Relaxed structures from a DFT study of interstitial H in amorphous In-Ga-Zn oxide (In:Ga:Zn = 1:3:6)

They can include metastable forms and reference structures, such as a clean host or a free molecule. Learned potentials proposed many of the starting structures, and made any amorphous part.

A periodic cell (Ga21HIn7O84Zn42, charge +1), relaxed in r2SCAN:
155
Lattice="12.5908 0 0 0 12.5908 0 0 0 12.5908" pbc="T T T"
O 7.643 7.416 0.096
O 2.731 7.391 0.173
Zn 1.421 0.331 0.331
Zn 0.251 3.644 0.535
Ga 1.222 6.444 0.547
O 11.061 4.328 0.551
O 10.595 9.3 0.622
Zn 10.709 7.34 0.955
Ga 11.714 10.703 1.141
O 7.677 0.31 1.221
Ga 9.464 0.809 1.182
Zn 8.907 10.279 1.252
O 8.258 4.054 1.424
Zn 4.649 10.958 1.427
O 10.267 11.796 1.408
Ga 6.454 3.337 1.5
O 1.426 4.836 1.511
O 5.387 9.094 1.487
O 3.865 2.302 1.593
In 7.588 6.124 1.647
O 12.565 7.258 1.606
O 5.758 5.039 1.708
O 2.883 10.207 1.798
In 3.489 8.27 1.892
Zn 2.902 3.77 2.233
O 9.543 6.559 2.239
O 1.804 0.167 2.283
Zn 10.052 3.793 2.301
O 9.891 1.842 2.653
O 0.058 10.33 2.684
Zn 6.72 0.507 2.895
O 4.99 12.169 2.888
Zn 3.622 1.026 2.967
O 8.084 10.203 3.013
Ga 1.76 10.974 3.01
O 6.504 2.412 3.063
Zn 6.523 9.044 3.149
O 3.404 6.714 3.168
Zn 12.577 8.421 3.201
Zn 0.681 1.274 3.31
Zn 0.403 4.723 3.302
O 1.361 3.005 3.376
Zn 4.987 5.654 3.371
O 6.851 7.1 3.422
O 11.148 4.589 3.658
Ga 10.315 6.219 3.845
O 3.829 4.088 3.979
Ga 10.193 1.189 4.324
O 11.188 7.699 4.405
O 1.532 8.451 4.368
O 11.985 1.125 4.604
O 5.382 9.579 4.607
Ga 8.363 11.069 4.595
O 7.357 0.057 4.711
In 5.449 2.999 4.722
Ga 2.381 6.888 4.711
O 2.482 11.176 4.699
In 4.619 11.48 4.841
O 4.161 1.249 4.896
O 9.983 11.986 4.943
Zn 2.309 3.61 5.041
O 1.255 5.404 5.024
Ga 7.432 6.279 4.952
O 6.023 5.077 5.082
O 9.109 5.616 5.126
O 9.339 2.192 5.636
Zn 1.625 9.787 5.83
O 12.269 10.16 5.946
O 7.927 10.001 6.017
Ga 7.831 1.196 6.135
O 3.498 6.951 6.124
Zn 12.517 2.094 6.172
Zn 9.813 4.064 6.179
Ga 11.31 11.677 6.237
In 11.266 8.399 6.332
Zn 6.154 9.031 6.262
O 1.9 2.332 6.411
O 6.545 2.49 6.389
Zn 5.17 5.997 6.526
O 7.03 7.152 6.548
O 11.694 3.783 6.79
Zn 0.254 5.497 6.754
O 4.912 11.865 6.872
In 3.73 1.105 6.966
O 12.168 0.412 7.164
O 12.518 7.252 7.42
O 9.557 8.251 7.547
O 3.888 3.868 7.615
O 2.216 9.206 7.645
Ga 8.768 9.97 7.638
O 7.938 0.312 7.734
O 4.889 8.993 7.739
O 10.302 11.003 7.718
Ga 8.38 6.839 7.845
Ga 3.476 7.727 7.833
H 4.025 4.817 7.933
O 9.113 5.11 7.865
Zn 2.055 3.381 8.026
Zn 3.588 10.677 8.04
O 2.526 12.376 8.032
Zn 6.444 3.026 8.2
O 4.577 6.252 8.318
Ga 0.865 0.288 8.466
O 0.941 4.86 8.561
In 6.181 12.279 8.645
O 4.998 1.592 8.704
Zn 12.059 3.455 8.694
Zn 0.814 8.255 8.808
O 7.45 10.198 8.886
O 0.876 2.045 9.132
O 8.051 2.74 9.341
Zn 5.802 9.246 9.436
Ga 10.978 11.532 9.388
Zn 8.765 0.966 9.456
Ga 9.169 4.197 9.454
O 7.592 7.093 9.47
Zn 4.292 3.243 9.591
O 2.426 7.207 9.561
O 4.847 11.044 9.602
O 0.231 11.552 9.593
O 10.613 0.698 9.727
O 5.889 4.32 9.695
Zn 5.799 6.331 9.779
O 10.876 3.808 10.129
Ga 1.84 5.507 10.062
O 2.767 3.923 10.492
O 0.108 8.871 10.479
O 10.113 10.35 10.451
Zn 8.268 10.628 10.6
O 7.421 12.536 10.551
O 5.223 8.052 10.848
Zn 1.804 2.265 10.861
Zn 6.934 3.414 11.018
Ga 0.898 10.438 10.97
Zn 3.774 11.72 11.021
O 8.459 4.75 11.095
Zn 8.505 6.767 11.136
Zn 3.251 8.277 11.087
O 2.673 10.136 11.055
Zn 11.304 1.68 11.203
Zn 10.923 8.798 11.211
Zn 11.351 5.322 11.368
O 0.688 5.621 11.524
O 2.849 0.79 11.602
O 10.405 6.969 11.562
O 0.361 1.976 12.214
O 9.694 1.768 12.253
Ga 6.897 12.222 12.3
Zn 9.348 3.638 12.415
Zn 6.292 8.709 12.386
O 7.503 10.393 12.379
O 6.134 2.513 12.452
O 0.301 11.37 12.467
O 5.077 12.151 12.529
Zn 4.44 1.508 12.575

A periodic cell (Ga21HIn7O84Zn42, charge +1), relaxed in HSE06:
155
Lattice="12.5908 0 0 0 12.5908 0 0 0 12.5908" pbc="T T T"
O 7.62 7.383 0.09
O 2.733 7.384 0.18
Zn 1.439 0.335 0.34
Zn 0.258 3.656 0.513
O 11.066 4.326 0.544
Ga 1.227 6.438 0.556
O 10.608 9.308 0.621
Zn 10.716 7.346 0.952
Ga 11.723 10.706 1.14
O 7.677 0.299 1.22
Ga 9.459 0.805 1.197
Zn 8.92 10.287 1.258
O 8.272 4.059 1.431
O 10.279 11.801 1.399
Ga 6.481 3.352 1.496
O 1.425 4.835 1.516
O 5.394 9.09 1.491
Zn 4.654 10.954 1.45
O 3.782 2.26 1.576
O 12.572 7.262 1.6
O 5.779 5.043 1.711
In 7.599 6.125 1.654
O 2.895 10.188 1.825
In 3.51 8.262 1.874
Zn 2.894 3.757 2.24
O 9.542 6.574 2.235
O 1.789 0.149 2.298
Zn 10.07 3.778 2.299
O 9.884 1.831 2.667
O 0.06 10.322 2.679
Zn 6.718 0.507 2.901
O 4.989 12.161 2.915
Zn 3.62 1.017 2.981
O 6.465 2.409 3.044
O 8.1 10.199 3.022
Ga 1.757 10.962 3.011
O 3.421 6.743 3.178
Zn 12.568 8.416 3.205
Zn 6.538 9.036 3.155
Zn 0.679 1.281 3.311
Zn 0.41 4.724 3.319
O 1.358 3.008 3.393
Zn 4.987 5.653 3.365
O 6.876 7.094 3.424
O 11.151 4.608 3.642
Ga 10.302 6.222 3.836
O 3.839 4.084 3.97
Ga 10.195 1.18 4.335
O 11.168 7.698 4.408
O 1.505 8.433 4.39
O 11.982 1.139 4.602
O 5.4 9.584 4.61
Ga 8.377 11.069 4.598
O 7.401 0.07 4.699
In 5.451 3.003 4.715
Ga 2.389 6.894 4.713
O 2.478 11.155 4.699
In 4.596 11.451 4.843
O 4.159 1.269 4.903
O 10.001 11.975 4.942
Zn 2.321 3.611 5.044
O 1.273 5.407 5.034
Ga 7.431 6.267 4.954
O 6.016 5.081 5.077
O 9.105 5.604 5.113
O 9.349 2.183 5.644
Zn 1.601 9.775 5.835
O 7.936 10.014 6.024
O 12.247 10.145 5.976
Ga 7.832 1.205 6.128
O 3.503 6.968 6.121
Zn 12.519 2.088 6.175
Zn 9.813 4.06 6.182
In 11.259 8.382 6.326
Zn 6.168 9.037 6.265
Ga 11.3 11.666 6.253
O 1.904 2.334 6.418
O 6.569 2.518 6.362
Zn 5.17 6.01 6.523
O 7.037 7.146 6.544
O 11.695 3.781 6.793
Zn 0.255 5.496 6.76
In 3.713 1.094 6.949
O 4.901 11.869 6.853
O 12.165 0.401 7.162
O 12.497 7.248 7.424
O 9.553 8.251 7.53
O 3.859 3.908 7.607
O 2.22 9.2 7.649
Ga 8.77 9.966 7.643
O 7.907 0.336 7.735
O 4.889 9.004 7.732
O 10.285 11.018 7.73
Ga 8.383 6.838 7.842
Ga 3.483 7.737 7.827
H 3.999 4.849 7.924
O 9.102 5.109 7.865
Zn 2.04 3.381 8.033
Zn 3.582 10.684 8.034
O 2.512 12.377 8.008
Zn 6.459 3.009 8.188
O 4.577 6.271 8.315
Ga 0.859 0.287 8.461
O 0.93 4.861 8.57
In 6.164 12.296 8.63
O 4.986 1.603 8.658
Zn 12.053 3.46 8.702
Zn 0.817 8.242 8.805
O 7.452 10.197 8.884
O 0.869 2.038 9.129
O 8.052 2.742 9.342
Zn 5.788 9.273 9.429
Ga 10.978 11.53 9.393
Zn 8.754 0.966 9.459
Ga 9.157 4.203 9.454
O 7.608 7.08 9.468
Zn 4.296 3.282 9.55
O 2.421 7.192 9.565
O 4.843 11.072 9.587
O 0.228 11.565 9.602
O 10.6 0.685 9.748
O 5.896 4.326 9.675
Zn 5.806 6.348 9.766
O 10.863 3.839 10.117
Ga 1.835 5.497 10.065
O 10.111 10.344 10.44
O 2.759 3.912 10.47
O 0.111 8.888 10.469
Zn 8.27 10.638 10.592
O 7.408 12.532 10.552
O 5.225 8.074 10.841
Zn 1.809 2.246 10.854
Zn 6.919 3.43 11.012
Ga 0.903 10.444 10.97
Zn 3.782 11.71 11.034
O 8.455 4.739 11.098
Zn 8.51 6.754 11.142
Zn 3.247 8.267 11.084
O 2.673 10.133 11.055
Zn 11.306 1.634 11.237
Zn 10.934 8.804 11.211
Zn 11.353 5.332 11.362
O 0.695 5.61 11.535
O 2.86 0.783 11.598
O 10.408 6.976 11.561
O 0.371 1.973 12.216
O 9.702 1.768 12.278
Ga 6.901 12.204 12.302
Zn 9.36 3.641 12.414
Zn 6.3 8.701 12.39
O 7.515 10.388 12.376
O 6.127 2.537 12.459
O 0.313 11.368 12.472
O 5.086 12.139 12.542
Zn 4.452 1.5 12.588

A periodic cell (Ga21HIn7O84Zn42, charge -1), relaxed in r2SCAN:
155
Lattice="12.5908 0 0 0 12.5908 0 0 0 12.5908" pbc="T T T"
Zn 9.572 3.796 0.111
O 7.59 7.364 0.205
O 2.651 7.635 0.182
Zn 1.432 0.393 0.272
Ga 1.371 6.366 0.354
O 11.319 4.529 0.56
O 10.747 9.134 0.678
Zn 0.374 3.527 0.771
O 1.951 4.702 0.761
Zn 10.819 7.088 0.989
Ga 9.476 0.736 1.124
Ga 11.747 10.661 1.071
O 7.683 0.276 1.195
Zn 8.974 10.068 1.255
O 10.242 11.688 1.304
Zn 4.675 10.95 1.419
Ga 6.436 3.32 1.538
O 5.354 9.062 1.548
O 3.972 2.235 1.618
O 8.26 4.071 1.588
O 5.722 5.004 1.805
In 7.539 6.133 1.807
O 0.126 6.82 1.789
O 2.872 10.303 1.785
Zn 3.065 3.854 1.99
In 3.394 8.343 1.974
O 1.71 0.258 2.29
O 9.485 6.698 2.31
O 0.071 10.268 2.627
O 9.732 1.663 2.702
O 0.993 3.312 2.774
Zn 9.701 3.577 2.788
Zn 6.737 0.491 2.878
O 5.015 12.142 2.888
Zn 3.579 0.959 2.951
Zn 0.101 5.139 2.987
O 8.129 10.005 3.011
Ga 1.718 11.049 2.989
O 6.543 2.4 3.112
Zn 0.594 1.523 3.221
O 3.381 6.738 3.198
Zn 12.525 8.381 3.217
Zn 6.476 8.956 3.214
Zn 4.94 5.67 3.477
O 6.725 6.99 3.622
O 10.977 4.605 3.679
O 3.693 4.034 3.851
Ga 10.115 6.218 3.948
Ga 10.131 0.997 4.341
O 1.553 8.494 4.281
O 11.144 7.65 4.438
O 11.93 1.13 4.5
Zn 1.983 3.747 4.645
Ga 8.405 10.927 4.56
O 7.43 12.512 4.631
In 5.295 2.92 4.668
Ga 2.291 6.892 4.706
O 5.4 9.583 4.68
O 2.483 11.171 4.656
O 1.017 5.516 4.794
O 4.045 1.162 4.868
In 4.611 11.497 4.867
O 10.05 11.804 4.934
O 8.922 5.53 5.173
Ga 7.208 6.162 5.24
O 5.782 4.975 5.254
O 9.27 2.052 5.588
Zn 1.652 9.796 5.789
O 1.484 2.62 6.027
O 7.987 9.962 6.048
O 12.295 10.126 5.961
Ga 7.768 1.072 6.088
Zn 12.213 2.188 6.099
O 3.269 6.719 6.213
O 6.25 2.087 6.333
Zn 6.223 8.961 6.303
Ga 11.36 11.645 6.28
In 11.256 8.389 6.359
Zn 9.479 4.039 6.472
Zn 0.138 5.466 6.641
Zn 4.529 5.245 6.748
O 7.146 7.194 6.738
O 11.437 3.841 6.839
O 5.077 11.857 6.885
H 7.873 3.877 7.04
O 12.213 0.44 7.098
In 4.179 1.24 7.054
O 3.935 3.412 7.318
O 0.016 7.263 7.329
O 2.303 9.278 7.561
O 8.028 0.293 7.738
Zn 2.055 3.333 7.704
O 9.646 8.352 7.68
O 4.931 8.976 7.749
Ga 8.818 10.043 7.666
Ga 3.545 7.704 7.802
O 10.359 11.06 7.786
O 2.697 12.559 7.921
Ga 8.467 6.945 8.043
Zn 3.669 10.746 7.976
Zn 6.796 3.047 8.096
O 9.46 5.41 8.249
Ga 0.992 0.371 8.333
O 1.033 4.865 8.361
O 4.526 6.194 8.391
Zn 12.136 3.511 8.652
Zn 0.874 8.309 8.711
In 6.308 12.284 8.748
O 5.349 1.644 8.892
O 7.511 10.215 8.932
O 0.978 2.111 9.016
Zn 4.444 3.478 9.321
Zn 8.873 0.955 9.446
Zn 5.842 9.248 9.448
Ga 11.096 11.553 9.447
O 8.248 2.745 9.478
O 2.47 7.324 9.468
O 0.363 11.634 9.502
Ga 9.314 4.239 9.632
O 6.109 4.374 9.621
O 7.62 7.246 9.642
O 4.891 11.059 9.589
Zn 5.877 6.358 9.689
O 10.698 0.698 9.802
Ga 1.95 5.558 9.841
O 11.045 3.75 10.199
O 2.877 3.998 10.291
O 0.124 8.972 10.352
O 10.252 10.375 10.554
Zn 8.392 10.563 10.636
O 7.573 12.477 10.605
Zn 1.901 2.385 10.784
O 5.215 8.093 10.866
Ga 0.947 10.5 10.9
Zn 7.017 3.398 11.013
Zn 3.262 8.339 11.046
O 2.709 10.206 11.014
Zn 3.805 11.786 10.972
Zn 11.352 1.838 11.191
O 0.757 5.961 11.22
Zn 11.017 8.725 11.214
O 8.571 4.72 11.283
Zn 11.548 5.318 11.332
Zn 8.529 6.723 11.276
O 2.908 0.851 11.571
O 10.462 6.926 11.601
O 0.46 2.013 12.145
Ga 6.943 12.11 12.303
O 9.836 1.902 12.393
Zn 6.251 8.653 12.427
O 7.556 10.289 12.392
O 0.332 11.384 12.428
Zn 4.513 1.51 12.539
O 6.173 2.561 12.468
O 5.123 12.114 12.503

A periodic cell (Ga21HIn7O84Zn42, charge -1), relaxed in HSE06:
155
Lattice="12.5908 0 0 0 12.5908 0 0 0 12.5908" pbc="T T T"
Zn 9.586 3.811 0.13
O 7.562 7.32 0.191
O 2.659 7.622 0.176
Zn 1.44 0.393 0.27
Ga 1.364 6.371 0.355
O 11.337 4.538 0.542
O 10.755 9.149 0.675
Zn 0.383 3.525 0.759
O 1.942 4.721 0.788
Zn 10.814 7.103 0.984
Ga 9.476 0.737 1.141
Ga 11.759 10.665 1.071
O 7.689 0.262 1.192
Zn 8.989 10.093 1.269
O 10.264 11.702 1.309
Zn 4.683 10.949 1.442
Ga 6.456 3.337 1.538
O 5.371 9.062 1.545
O 3.92 2.203 1.609
O 8.267 4.082 1.606
O 5.73 5.01 1.808
In 7.537 6.138 1.812
O 0.121 6.832 1.78
O 2.889 10.278 1.809
In 3.429 8.329 1.936
Zn 3.068 3.84 1.98
O 1.701 0.236 2.297
O 9.474 6.714 2.302
O 0.078 10.262 2.622
O 9.695 1.649 2.729
O 0.976 3.299 2.768
Zn 9.67 3.557 2.842
Zn 6.742 0.495 2.882
O 5.02 12.139 2.91
Zn 3.572 0.944 2.961
Zn 0.094 5.135 2.977
O 8.145 10.008 3.024
Ga 1.723 11.03 2.99
O 6.513 2.402 3.099
Zn 0.583 1.508 3.212
O 3.398 6.783 3.215
Zn 12.515 8.377 3.224
Zn 6.489 8.956 3.221
Zn 4.933 5.672 3.473
O 6.733 6.987 3.621
O 10.963 4.625 3.658
O 3.694 4.035 3.841
Ga 10.1 6.226 3.936
O 1.512 8.483 4.32
Ga 10.12 0.983 4.359
O 11.114 7.655 4.442
O 11.911 1.15 4.49
Zn 1.971 3.754 4.62
Ga 8.414 10.928 4.571
O 7.471 12.528 4.623
In 5.284 2.921 4.658
Ga 2.287 6.9 4.706
O 5.422 9.601 4.682
O 2.486 11.154 4.656
O 1.019 5.523 4.782
O 4.042 1.171 4.873
In 4.595 11.487 4.872
O 10.062 11.795 4.946
O 8.906 5.503 5.139
O 5.772 4.974 5.247
Ga 7.202 6.148 5.236
O 9.265 2.05 5.595
Zn 1.633 9.795 5.801
O 1.479 2.639 6.013
O 12.276 10.115 6.002
Ga 7.758 1.082 6.087
Zn 12.22 2.184 6.092
O 7.995 9.976 6.06
O 3.253 6.716 6.216
O 6.243 2.095 6.313
Zn 6.235 8.965 6.303
Ga 11.349 11.634 6.303
In 11.259 8.37 6.357
Zn 9.48 4.039 6.467
Zn 0.146 5.458 6.638
Zn 4.511 5.24 6.742
O 7.171 7.196 6.717
O 11.438 3.835 6.841
O 5.075 11.865 6.871
In 4.189 1.241 7.045
H 7.855 3.891 7.036
O 12.22 0.429 7.089
O 3.928 3.405 7.325
O 12.584 7.249 7.34
O 2.312 9.275 7.566
O 8.007 0.312 7.739
Zn 2.047 3.322 7.697
O 9.649 8.351 7.665
O 4.931 8.981 7.738
Ga 8.824 10.037 7.675
Ga 3.554 7.705 7.793
O 10.344 11.077 7.806
O 2.696 12.571 7.898
Ga 8.473 6.944 8.037
Zn 3.669 10.755 7.972
Zn 6.792 3.045 8.103
O 9.45 5.403 8.247
Ga 0.995 0.368 8.323
O 1.037 4.858 8.362
O 4.551 6.211 8.37
Zn 12.139 3.515 8.652
Zn 0.885 8.294 8.706
In 6.303 12.293 8.744
O 5.349 1.639 8.875
O 7.519 10.213 8.936
O 0.977 2.103 9.007
Zn 4.438 3.484 9.316
Zn 8.864 0.958 9.442
Zn 5.833 9.265 9.435
O 8.249 2.751 9.481
O 2.48 7.305 9.458
O 0.362 11.646 9.505
Ga 11.098 11.564 9.457
Ga 9.314 4.238 9.633
O 6.096 4.371 9.634
O 7.63 7.231 9.633
O 4.894 11.077 9.576
Zn 5.88 6.358 9.69
O 10.686 0.699 9.818
Ga 1.947 5.548 9.841
O 11.045 3.76 10.193
O 2.869 3.992 10.291
O 0.132 8.982 10.341
O 10.258 10.382 10.552
Zn 8.4 10.574 10.633
O 7.564 12.474 10.607
Zn 1.904 2.364 10.773
O 5.221 8.111 10.859
Ga 0.953 10.503 10.892
Zn 7.019 3.409 11.018
Zn 3.264 8.332 11.035
O 2.71 10.202 11.007
Zn 3.816 11.773 10.985
Zn 11.343 1.848 11.201
O 0.765 5.962 11.222
Zn 11.031 8.736 11.211
O 8.583 4.711 11.285
Zn 11.55 5.334 11.326
Zn 8.533 6.712 11.272
O 2.919 0.844 11.568
O 10.462 6.94 11.595
O 0.466 2.008 12.141
Ga 6.949 12.098 12.304
O 9.854 1.912 12.431
Zn 6.267 8.648 12.423
O 7.573 10.288 12.393
O 0.346 11.374 12.428
O 6.172 2.577 12.48
O 5.133 12.102 12.513
Zn 4.523 1.501 12.551

A periodic cell (Ga21HIn7O84Zn42, charge -1), relaxed in r2SCAN:
155
Lattice="12.5908 0 0 0 12.5908 0 0 0 12.5908" pbc="T T T"
O 7.561 7.306 0.129
O 2.721 7.512 0.192
Zn 1.477 0.408 0.316
Ga 1.257 6.478 0.458
O 10.677 9.274 0.603
O 11.156 4.262 0.668
Zn 0.253 3.346 1.015
Zn 10.732 7.331 1.027
Ga 11.767 10.717 1.084
Ga 9.525 0.786 1.242
O 7.728 0.292 1.263
Zn 8.959 10.222 1.321
O 1.544 4.905 1.388
Zn 4.678 10.95 1.405
O 10.286 11.745 1.403
O 8.301 4.078 1.525
O 5.416 9.073 1.534
O 3.906 2.251 1.589
Ga 6.506 3.321 1.556
O 5.749 4.99 1.776
In 7.555 6.126 1.768
O 0.004 7.073 1.763
O 2.908 10.22 1.751
In 3.493 8.292 1.958
Zn 2.907 3.743 2.069
O 1.818 0.175 2.274
O 9.443 6.806 2.327
Zn 10.076 3.757 2.446
O 0.128 10.26 2.586
O 9.946 1.819 2.707
Zn 6.722 0.491 2.907
O 1.001 2.959 2.89
O 4.997 12.157 2.863
Zn 3.589 0.97 2.966
Zn 0.272 5.302 2.966
Ga 1.789 10.991 2.976
O 6.514 2.398 3.122
O 8.098 10.14 3.062
O 3.439 6.749 3.249
Zn 6.52 8.98 3.223
Zn 12.509 8.463 3.31
Zn 4.922 5.574 3.425
Zn 0.631 1.222 3.452
O 11.129 4.824 3.597
O 6.731 7.005 3.56
O 3.68 3.989 3.9
Ga 10.144 6.327 3.941
O 1.571 8.487 4.327
O 12.008 0.247 4.409
Ga 10.357 1.276 4.429
O 11.106 7.768 4.507
Ga 8.306 11.057 4.639
O 2.564 11.161 4.636
H 11.424 2.627 4.698
In 5.333 2.906 4.733
Zn 1.934 3.68 4.656
Ga 2.34 6.908 4.737
O 5.389 9.565 4.663
O 1.089 5.51 4.824
O 7.136 12.528 4.761
O 4.105 1.173 4.927
In 4.704 11.521 4.869
O 8.936 5.526 5.107
Ga 7.221 6.177 5.145
O 9.76 12.117 5.119
O 5.809 4.971 5.225
O 9.185 2.212 5.647
Zn 1.698 9.838 5.789
O 12.348 10.199 5.838
Ga 11.455 11.785 5.97
Ga 7.799 1.085 6.134
Zn 12.231 2.235 6.08
O 1.527 2.527 6.071
O 7.939 9.959 6.059
Zn 9.676 4.052 6.259
O 3.27 6.711 6.275
Zn 6.184 8.947 6.293
In 11.264 8.557 6.421
O 6.381 2.269 6.451
Zn 4.555 5.274 6.684
Zn 0.166 5.565 6.677
O 7.072 7.156 6.669
O 11.538 3.97 6.917
O 5.013 11.804 6.914
O 12.12 0.534 7.112
In 4.088 1.207 7.114
O 3.933 3.453 7.394
O 12.572 7.341 7.377
O 9.595 8.282 7.64
O 2.301 9.266 7.585
O 10.455 10.925 7.616
O 8.051 0.21 7.739
Zn 2.025 3.363 7.709
Ga 8.827 10.033 7.652
O 4.936 8.873 7.78
Ga 8.416 6.877 7.92
Ga 3.511 7.674 7.866
O 2.603 12.525 7.896
O 9.077 5.129 7.957
Zn 3.623 10.737 7.998
Ga 0.921 0.409 8.316
Zn 6.456 2.836 8.326
O 1.054 4.912 8.422
O 4.495 6.099 8.456
Zn 12.148 3.559 8.723
Zn 0.87 8.373 8.744
In 6.309 12.175 8.711
O 5.247 1.405 8.905
O 7.518 10.185 8.941
O 0.983 2.142 9.053
Zn 4.214 4.178 9.277
Ga 11.079 11.522 9.274
Zn 8.853 0.925 9.447
O 8.143 2.695 9.38
Ga 9.227 4.173 9.514
O 2.443 7.329 9.536
Zn 5.842 9.242 9.454
O 0.342 11.619 9.456
O 7.679 7.165 9.574
O 4.86 10.99 9.595
O 6.058 4.364 9.653
Zn 5.907 6.419 9.722
O 10.689 0.654 9.765
Ga 1.791 5.626 9.976
O 10.948 3.799 10.181
O 0.151 8.968 10.419
O 10.235 10.327 10.385
O 2.778 4.132 10.507
O 7.566 12.471 10.613
Zn 8.407 10.591 10.654
Zn 1.924 2.389 10.803
O 5.232 8.074 10.874
Ga 0.926 10.549 10.904
Zn 6.944 3.388 11.022
Zn 3.825 11.799 10.969
Zn 3.269 8.373 11.094
O 2.69 10.228 11.062
Zn 11.381 1.686 11.219
O 8.523 4.693 11.171
Zn 8.556 6.702 11.236
Zn 10.995 8.744 11.185
O 0.639 5.903 11.397
Zn 11.42 5.231 11.521
O 2.913 0.857 11.572
O 10.454 6.931 11.655
O 0.458 2.029 12.18
O 9.789 1.758 12.323
Ga 6.979 12.172 12.335
Zn 6.308 8.687 12.419
O 7.58 10.334 12.418
O 0.306 11.458 12.409
Zn 4.521 1.512 12.544
O 6.217 2.513 12.502
Zn 9.405 3.616 12.527
O 5.151 12.135 12.506

A periodic cell (Ga21HIn7O84Zn42, charge -1), relaxed in HSE06:
155
Lattice="12.5908 0 0 0 12.5908 0 0 0 12.5908" pbc="T T T"
O 7.542 7.271 0.122
O 2.725 7.498 0.189
Zn 1.488 0.406 0.32
Ga 1.26 6.468 0.459
O 10.69 9.279 0.608
O 11.159 4.261 0.662
Zn 0.253 3.345 1.01
Zn 10.732 7.336 1.022
Ga 11.775 10.717 1.087
O 7.729 0.278 1.264
Ga 9.52 0.783 1.251
Zn 8.97 10.236 1.33
O 1.541 4.902 1.39
Zn 4.685 10.944 1.425
O 10.3 11.753 1.396
O 8.302 4.083 1.531
O 5.427 9.068 1.531
O 3.865 2.229 1.582
Ga 6.514 3.335 1.556
O 5.756 4.997 1.783
In 7.555 6.125 1.77
O 0.009 7.073 1.755
O 2.923 10.194 1.774
In 3.522 8.276 1.926
Zn 2.899 3.733 2.078
O 1.817 0.156 2.286
O 9.438 6.804 2.316
Zn 10.081 3.747 2.448
O 0.133 10.26 2.586
O 9.943 1.81 2.715
Zn 6.718 0.497 2.911
O 0.994 2.951 2.889
O 4.998 12.15 2.882
Zn 3.591 0.961 2.972
Zn 0.268 5.31 2.967
Ga 1.797 10.975 2.978
O 6.483 2.4 3.109
O 8.11 10.142 3.072
Zn 6.533 8.979 3.229
O 3.452 6.783 3.259
Zn 12.506 8.46 3.304
Zn 4.917 5.577 3.425
Zn 0.63 1.208 3.451
O 11.123 4.836 3.586
O 6.748 7.003 3.558
O 3.681 3.989 3.9
Ga 10.13 6.328 3.929
O 12.009 0.261 4.444
Ga 10.355 1.269 4.435
O 1.537 8.475 4.358
O 11.086 7.77 4.495
Zn 1.924 3.68 4.647
O 2.566 11.142 4.638
Ga 8.309 11.061 4.647
H 11.415 2.632 4.694
In 5.33 2.911 4.728
Ga 2.341 6.913 4.735
O 5.408 9.578 4.665
O 1.097 5.513 4.818
O 7.159 12.541 4.757
O 4.111 1.181 4.935
In 4.689 11.507 4.871
O 8.932 5.522 5.096
Ga 7.22 6.17 5.142
O 9.771 12.108 5.113
O 5.801 4.976 5.22
O 9.193 2.205 5.651
Zn 1.671 9.836 5.797
O 12.322 10.194 5.876
Ga 11.442 11.786 5.992
Ga 7.793 1.101 6.13
Zn 12.231 2.229 6.09
O 1.522 2.533 6.066
O 7.944 9.971 6.067
Zn 9.684 4.053 6.253
O 3.264 6.714 6.274
Zn 6.194 8.948 6.295
O 6.392 2.299 6.43
In 11.263 8.53 6.402
Zn 4.538 5.269 6.679
Zn 0.172 5.559 6.68
O 7.091 7.157 6.657
O 11.541 3.969 6.919
O 5.003 11.808 6.9
O 12.116 0.53 7.129
In 4.085 1.203 7.105
O 3.924 3.447 7.398
O 12.554 7.335 7.379
O 9.6 8.287 7.62
O 2.307 9.266 7.587
O 10.434 10.955 7.635
O 8.026 0.235 7.738
Zn 2.017 3.35 7.71
Ga 8.833 10.033 7.653
O 4.937 8.87 7.775
Ga 8.425 6.879 7.914
Ga 3.515 7.676 7.86
O 2.597 12.538 7.882
O 9.08 5.134 7.956
Zn 3.616 10.747 7.996
Ga 0.92 0.411 8.321
Zn 6.457 2.835 8.318
O 1.057 4.908 8.424
O 4.499 6.105 8.448
Zn 12.145 3.566 8.729
Zn 0.875 8.364 8.737
In 6.303 12.18 8.698
O 5.248 1.4 8.872
O 7.522 10.191 8.937
O 0.981 2.141 9.057
Zn 4.211 4.191 9.268
Ga 11.079 11.53 9.283
Zn 8.84 0.933 9.444
O 8.141 2.705 9.378
Zn 5.833 9.26 9.443
Ga 9.223 4.179 9.51
O 2.445 7.318 9.528
O 0.34 11.633 9.471
O 6.05 4.365 9.648
O 7.69 7.154 9.566
O 4.86 11.007 9.583
Zn 5.913 6.423 9.714
O 10.673 0.651 9.784
Ga 1.79 5.62 9.974
O 10.94 3.825 10.172
O 0.156 8.977 10.41
O 10.238 10.33 10.385
O 2.775 4.131 10.499
Zn 8.411 10.603 10.644
O 7.556 12.468 10.614
Zn 1.927 2.381 10.804
O 5.239 8.089 10.866
Ga 0.931 10.549 10.903
Zn 6.937 3.402 11.018
Zn 3.833 11.788 10.982
Zn 3.269 8.364 11.086
O 2.692 10.224 11.061
Zn 11.376 1.662 11.243
O 8.523 4.686 11.17
Zn 8.557 6.692 11.236
Zn 11.007 8.753 11.186
O 0.647 5.902 11.398
Zn 11.422 5.242 11.513
O 2.923 0.854 11.573
O 10.453 6.94 11.652
O 0.461 2.019 12.184
O 9.791 1.761 12.345
Ga 6.983 12.157 12.336
Zn 6.323 8.678 12.418
O 7.594 10.331 12.414
O 0.32 11.447 12.416
O 6.211 2.535 12.508
Zn 9.41 3.623 12.53
O 5.159 12.125 12.517
Zn 4.529 1.509 12.555
